Relaxed structures from a DFT study of SiClI2 adsorbed on Ni-terminated δ-Ni2Si(100) (axes b < a < c)

They can include metastable forms and reference structures, such as a clean host or a free molecule. Learned potentials proposed many of the starting structures, and made any amorphous part.

A slab (ClI2Ni48Si25), relaxed in rev-vdW-DF2 with the first 32 atoms held:
76
Lattice="10.2355 0 0 -0.551 10.2207 0 0 0 25" pbc="T T F"
Ni 0.311 1.679 6
Ni 7.85 4.234 6
Ni 5.154 6.789 6
Ni 2.457 9.344 6
Ni 4.737 0.949 6.646
Ni 2.041 3.504 6.646
Ni 9.58 6.059 6.646
Ni 6.883 8.614 6.646
Si 9.008 0.055 6.872
Si 6.311 2.61 6.872
Si 3.615 5.165 6.872
Si 0.918 7.72 6.872
Si 2.542 1.332 7.232
Si -0.155 3.887 7.232
Si 7.384 6.443 7.232
Si 4.687 8.998 7.232
Ni 8.507 2.226 7.459
Ni 5.81 4.782 7.459
Ni 3.114 7.337 7.459
Ni 0.417 9.892 7.459
Ni 6.777 0.401 8.104
Ni 4.081 2.956 8.104
Ni 1.384 5.511 8.104
Ni 8.923 8.067 8.104
Ni 0.762 2.154 8.508
Ni 8.3 4.709 8.508
Ni 5.604 7.264 8.508
Ni 2.907 9.819 8.508
Ni 9.268 0.329 9.154
Ni 6.571 2.884 9.154
Ni 3.874 5.439 9.154
Ni 1.178 7.994 9.154
Si 2.307 3.761 9.349
Si 9.832 6.318 9.289
Si 7.13 8.899 9.326
Si 4.99 1.226 9.366
Si 8.735 2.476 9.795
Si 6.041 5.029 9.786
Si 3.366 7.584 9.762
Si 0.658 10.15 9.75
Ni 0.088 4.13 9.925
Ni 7.627 6.712 9.896
Ni 4.92 9.253 9.937
Ni 2.773 1.577 9.968
Ni 7.179 0.862 10.536
Ni 4.513 3.385 10.531
Ni 1.877 5.928 10.549
Ni 9.327 8.584 10.593
Ni 7.896 4.312 11.047
Ni 2.477 9.333 11.025
Ni 0.331 1.651 11.07
Ni 5.148 6.832 11.081
Ni 9.547 6.066 11.52
Ni 4.697 0.906 11.603
Ni 1.981 3.482 11.593
Ni 6.897 8.579 11.562
Si 0.906 7.664 11.808
Si 8.949 0.027 12.168
Ni 8.46 2.239 12.219
Ni 5.781 4.736 12.221
Si 3.552 5.088 12.155
Si 7.347 6.414 12.226
Si 2.507 1.308 12.317
Si 6.218 2.523 12.305
Si -0.176 3.908 12.269
Si 4.692 8.971 12.268
Ni 3.101 7.325 12.448
Ni 0.432 9.842 12.394
Ni 6.765 0.356 12.883
Ni 4.021 2.929 12.887
Ni 1.346 5.542 12.939
Ni 8.968 8.058 13.039
Si 0.31 8.957 14.374
I 7.816 6.803 14.928
I 2.138 7.022 14.925
Cl 0.068 9.829 16.239

A slab (ClI2Ni48Si25), relaxed in rev-vdW-DF2 with the first 32 atoms held:
76
Lattice="10.2355 0 0 -0.551 10.2207 0 0 0 25" pbc="T T F"
Ni 0.311 1.679 6
Ni 7.85 4.234 6
Ni 5.154 6.789 6
Ni 2.457 9.344 6
Ni 4.737 0.949 6.646
Ni 2.041 3.504 6.646
Ni 9.58 6.059 6.646
Ni 6.883 8.614 6.646
Si 9.008 0.055 6.872
Si 6.311 2.61 6.872
Si 3.615 5.165 6.872
Si 0.918 7.72 6.872
Si 2.542 1.332 7.232
Si -0.155 3.887 7.232
Si 7.384 6.443 7.232
Si 4.687 8.998 7.232
Ni 8.507 2.226 7.459
Ni 5.81 4.782 7.459
Ni 3.114 7.337 7.459
Ni 0.417 9.892 7.459
Ni 6.777 0.401 8.104
Ni 4.081 2.956 8.104
Ni 1.384 5.511 8.104
Ni 8.923 8.067 8.104
Ni 0.762 2.154 8.508
Ni 8.3 4.709 8.508
Ni 5.604 7.264 8.508
Ni 2.907 9.819 8.508
Ni 9.268 0.329 9.154
Ni 6.571 2.884 9.154
Ni 3.874 5.439 9.154
Ni 1.178 7.994 9.154
Si 4.997 1.223 9.341
Si 2.31 3.77 9.336
Si 9.831 6.324 9.262
Si 7.134 8.897 9.336
Si 8.735 2.461 9.792
Si 6.032 5.022 9.792
Si 3.354 7.573 9.78
Si 0.64 10.144 9.78
Ni 2.781 1.582 9.928
Ni 0.085 4.13 9.887
Ni 7.613 6.695 9.886
Ni 4.924 9.25 9.928
Ni 7.194 0.853 10.546
Ni 4.509 3.397 10.546
Ni 1.838 5.907 10.579
Ni 9.293 8.542 10.579
Ni 2.505 9.395 11.028
Ni 0.359 1.717 11.063
Ni 7.868 4.253 11.063
Ni 5.19 6.839 11.062
Ni 9.553 6.031 11.475
Ni 4.728 0.939 11.574
Ni 2.009 3.504 11.576
Ni 6.885 8.583 11.577
Si 0.904 7.705 11.81
Ni 8.493 2.187 12.246
Si -0.188 3.886 12.187
Ni 5.772 4.766 12.246
Si 7.384 6.409 12.186
Si 2.538 1.325 12.253
Si 6.256 2.551 12.286
Si 3.53 5.102 12.26
Ni 3.098 7.323 12.258
Si 4.68 8.993 12.253
Ni 0.404 9.875 12.259
Si 8.399 10.187 12.261
Ni 6.747 0.368 12.9
Ni 4.049 2.925 12.9
Ni 1.279 5.561 13.004
Ni 8.977 7.965 13.005
Si 0.578 7.361 14.245
Cl 1.768 8.618 15.397
I 1.101 4.973 15.476
I 8.405 7.743 15.478

A slab (ClI2Ni48Si25), relaxed in rev-vdW-DF2 with the first 32 atoms held:
76
Lattice="10.2355 0 0 -0.551 10.2207 0 0 0 25" pbc="T T F"
Ni 0.311 1.679 6
Ni 7.85 4.234 6
Ni 5.154 6.789 6
Ni 2.457 9.344 6
Ni 4.737 0.949 6.646
Ni 2.041 3.504 6.646
Ni 9.58 6.059 6.646
Ni 6.883 8.614 6.646
Si 9.008 0.055 6.872
Si 6.311 2.61 6.872
Si 3.615 5.165 6.872
Si 0.918 7.72 6.872
Si 2.542 1.332 7.232
Si -0.155 3.887 7.232
Si 7.384 6.443 7.232
Si 4.687 8.998 7.232
Ni 8.507 2.226 7.459
Ni 5.81 4.782 7.459
Ni 3.114 7.337 7.459
Ni 0.417 9.892 7.459
Ni 6.777 0.401 8.104
Ni 4.081 2.956 8.104
Ni 1.384 5.511 8.104
Ni 8.923 8.067 8.104
Ni 0.762 2.154 8.508
Ni 8.3 4.709 8.508
Ni 5.604 7.264 8.508
Ni 2.907 9.819 8.508
Ni 9.268 0.329 9.154
Ni 6.571 2.884 9.154
Ni 3.874 5.439 9.154
Ni 1.178 7.994 9.154
Si 4.985 1.226 9.346
Si 9.85 6.322 9.325
Si 7.13 8.883 9.296
Si 2.303 3.775 9.358
Si 8.743 2.487 9.766
Si 6.046 5.028 9.787
Si 3.346 7.583 9.793
Si 0.66 10.145 9.753
Ni 0.087 4.134 9.935
Ni 7.636 6.697 9.9
Ni 4.916 9.251 9.93
Ni 2.778 1.58 9.954
Ni 7.179 0.913 10.55
Ni 4.49 3.417 10.534
Ni 1.826 5.942 10.534
Ni 9.412 8.495 10.592
Ni 0.307 1.688 11.028
Ni 5.208 6.835 11.043
Ni 7.89 4.229 11.067
Ni 2.421 9.374 11.073
Ni 6.863 8.59 11.526
Ni 4.722 0.892 11.588
Ni 2.004 3.46 11.593
Ni 9.556 6.045 11.558
Si 8.951 0.017 11.857
Si 6.234 2.546 12.15
Ni 5.78 4.761 12.228
Si 7.371 6.422 12.213
Ni 3.116 7.299 12.221
Si 0.877 7.658 12.18
Si 2.52 1.296 12.291
Si -0.172 3.878 12.268
Si 3.54 5.074 12.29
Si 4.696 8.985 12.279
Ni 8.495 2.216 12.417
Ni 0.356 9.887 12.41
Ni 6.807 0.367 12.949
Ni 4.053 2.899 12.886
Ni 1.347 5.489 12.882
Ni 8.864 8.049 12.969
Si -0.366 9.875 14.474
I 8.261 1.286 14.895
Cl 8.906 8.084 15.293
I 1.74 0.303 16.322

A slab (ClI2Ni48Si25), relaxed in rev-vdW-DF2 with the first 32 atoms held:
76
Lattice="10.2355 0 0 -0.551 10.2207 0 0 0 25" pbc="T T F"
Ni 0.311 1.679 6
Ni 7.85 4.234 6
Ni 5.154 6.789 6
Ni 2.457 9.344 6
Ni 4.737 0.949 6.646
Ni 2.041 3.504 6.646
Ni 9.58 6.059 6.646
Ni 6.883 8.614 6.646
Si 9.008 0.055 6.872
Si 6.311 2.61 6.872
Si 3.615 5.165 6.872
Si 0.918 7.72 6.872
Si 2.542 1.332 7.232
Si -0.155 3.887 7.232
Si 7.384 6.443 7.232
Si 4.687 8.998 7.232
Ni 8.507 2.226 7.459
Ni 5.81 4.782 7.459
Ni 3.114 7.337 7.459
Ni 0.417 9.892 7.459
Ni 6.777 0.401 8.104
Ni 4.081 2.956 8.104
Ni 1.384 5.511 8.104
Ni 8.923 8.067 8.104
Ni 0.762 2.154 8.508
Ni 8.3 4.709 8.508
Ni 5.604 7.264 8.508
Ni 2.907 9.819 8.508
Ni 9.268 0.329 9.154
Ni 6.571 2.884 9.154
Ni 3.874 5.439 9.154
Ni 1.178 7.994 9.154
Si 4.998 1.224 9.333
Si 2.308 3.769 9.324
Si 9.846 6.339 9.32
Si 7.14 8.9 9.342
Si 8.753 2.483 9.706
Si 6.046 5.021 9.784
Si 3.349 7.587 9.778
Si 0.626 10.136 9.804
Ni 2.769 1.565 9.925
Ni 0.087 4.143 9.896
Ni 7.632 6.698 9.897
Ni 4.939 9.265 9.927
Ni 4.491 3.398 10.523
Ni 7.278 0.938 10.627
Ni 1.817 5.931 10.568
Ni 9.316 8.509 10.616
Ni 7.877 4.156 11.041
Ni 5.209 6.847 11.034
Ni 0.197 1.691 11.104
Ni 2.479 9.383 11.057
Ni 4.725 0.921 11.554
Ni 2.021 3.44 11.552
Ni 9.53 5.999 11.561
Ni 6.897 8.623 11.583
Si 0.903 7.697 12.006
Si 6.273 2.533 12.213
Si -0.138 3.805 12.157
Ni 5.771 4.74 12.205
Si 3.548 5.062 12.187
Si 7.302 6.415 12.164
Ni 3.119 7.294 12.208
Si 8.917 0.046 12.298
Si 2.524 1.29 12.259
Si 4.684 8.986 12.253
Ni 0.362 9.872 12.266
Ni 8.501 2.288 12.743
Ni 6.717 0.381 12.947
Ni 4.061 2.89 12.874
Ni 1.329 5.483 12.94
Ni 8.903 7.894 13.042
Si 9.594 5.95 14.021
I 8.374 3.779 14.962
Cl 1.219 5.741 15.232
I 8.587 7.962 15.583

A slab (ClI2Ni48Si25), relaxed in rev-vdW-DF2 with the first 32 atoms held:
76
Lattice="10.2355 0 0 -0.551 10.2207 0 0 0 25" pbc="T T F"
Ni 0.311 1.679 6
Ni 7.85 4.234 6
Ni 5.154 6.789 6
Ni 2.457 9.344 6
Ni 4.737 0.949 6.646
Ni 2.041 3.504 6.646
Ni 9.58 6.059 6.646
Ni 6.883 8.614 6.646
Si 9.008 0.055 6.872
Si 6.311 2.61 6.872
Si 3.615 5.165 6.872
Si 0.918 7.72 6.872
Si 2.542 1.332 7.232
Si -0.155 3.887 7.232
Si 7.384 6.443 7.232
Si 4.687 8.998 7.232
Ni 8.507 2.226 7.459
Ni 5.81 4.782 7.459
Ni 3.114 7.337 7.459
Ni 0.417 9.892 7.459
Ni 6.777 0.401 8.104
Ni 4.081 2.956 8.104
Ni 1.384 5.511 8.104
Ni 8.923 8.067 8.104
Ni 0.762 2.154 8.508
Ni 8.3 4.709 8.508
Ni 5.604 7.264 8.508
Ni 2.907 9.819 8.508
Ni 9.268 0.329 9.154
Ni 6.571 2.884 9.154
Ni 3.874 5.439 9.154
Ni 1.178 7.994 9.154
Si 2.308 3.773 9.339
Si 9.838 6.331 9.297
Si 7.138 8.895 9.326
Si 4.998 1.224 9.357
Si 0.658 10.146 9.73
Si 8.737 2.457 9.801
Si 6.043 5.026 9.792
Si 3.331 7.572 9.794
Ni 2.78 1.581 9.928
Ni 0.079 4.121 9.903
Ni 7.63 6.708 9.918
Ni 4.91 9.239 9.926
Ni 7.174 0.849 10.535
Ni 4.502 3.392 10.533
Ni 1.8 5.909 10.572
Ni 9.388 8.594 10.619
Ni 5.187 6.822 11.049
Ni 2.41 9.387 11.046
Ni 0.353 1.607 11.078
Ni 7.881 4.267 11.061
Ni 9.547 6.022 11.496
Ni 6.863 8.588 11.54
Ni 4.704 0.898 11.586
Ni 1.991 3.468 11.565
Si 0.829 7.648 12.102
Si 2.515 1.308 12.246
Ni 8.477 2.186 12.217
Si -0.176 3.858 12.223
Ni 5.768 4.738 12.224
Si 7.346 6.408 12.246
Ni 3.078 7.316 12.198
Si 8.407 10.191 12.225
Si 6.234 2.518 12.295
Si 3.527 5.083 12.259
Si 4.67 8.965 12.259
Ni 0.425 9.856 12.607
Ni 6.753 0.337 12.894
Ni 4.03 2.911 12.883
Ni 8.849 7.979 12.927
Ni 1.327 5.488 12.96
Si 9.493 7.823 14.991
I 0.843 9.928 15.194
I 0.948 5.85 15.448
Cl 8.403 7.868 16.767

A slab (ClI2Ni48Si25), relaxed in rev-vdW-DF2 with the first 32 atoms held:
76
Lattice="10.2355 0 0 -0.551 10.2207 0 0 0 25" pbc="T T F"
Ni 0.311 1.679 6
Ni 7.85 4.234 6
Ni 5.154 6.789 6
Ni 2.457 9.344 6
Ni 4.737 0.949 6.646
Ni 2.041 3.504 6.646
Ni 9.58 6.059 6.646
Ni 6.883 8.614 6.646
Si 9.008 0.055 6.872
Si 6.311 2.61 6.872
Si 3.615 5.165 6.872
Si 0.918 7.72 6.872
Si 2.542 1.332 7.232
Si -0.155 3.887 7.232
Si 7.384 6.443 7.232
Si 4.687 8.998 7.232
Ni 8.507 2.226 7.459
Ni 5.81 4.782 7.459
Ni 3.114 7.337 7.459
Ni 0.417 9.892 7.459
Ni 6.777 0.401 8.104
Ni 4.081 2.956 8.104
Ni 1.384 5.511 8.104
Ni 8.923 8.067 8.104
Ni 0.762 2.154 8.508
Ni 8.3 4.709 8.508
Ni 5.604 7.264 8.508
Ni 2.907 9.819 8.508
Ni 9.268 0.329 9.154
Ni 6.571 2.884 9.154
Ni 3.874 5.439 9.154
Ni 1.178 7.994 9.154
Si 4.988 1.21 9.236
Si 2.289 3.793 9.366
Si 9.845 6.331 9.371
Si 7.156 8.883 9.37
Si 6.045 5.046 9.735
Si 8.749 2.481 9.751
Si 3.35 7.568 9.805
Si 0.653 10.131 9.79
Ni 2.787 1.602 9.897
Ni 7.622 6.695 9.936
Ni 4.937 9.244 9.889
Ni 0.079 4.135 9.961
Ni 1.799 5.959 10.548
Ni 9.345 8.495 10.535
Ni 7.272 0.824 10.588
Ni 4.466 3.537 10.637
Ni 0.307 1.699 11.039
Ni 7.836 4.272 11.004
Ni 5.203 6.735 11.085
Ni 2.494 9.37 11.076
Ni 4.74 0.923 11.427
Ni 2.027 3.452 11.611
Ni 9.542 6.013 11.604
Ni 6.804 8.635 11.634
Si 6.273 2.628 11.794
Si 2.481 1.276 12.178
Ni 3.09 7.28 12.25
Si 4.637 8.97 12.186
Ni 0.372 9.834 12.226
Si 8.371 10.188 12.225
Ni 8.494 2.212 12.321
Si -0.173 3.857 12.312
Si 3.546 5.048 12.315
Si 7.356 6.443 12.251
Si 0.848 7.624 12.319
Ni 5.804 4.745 12.544
Ni 1.349 5.454 12.915
Ni 8.874 8.03 12.897
Ni 4.092 2.725 12.97
Ni 6.632 0.602 13.076
Si 7.775 2.191 14.356
I 4.757 1.023 14.805
I 6.585 4.435 15
Cl 8.708 1.648 16.127
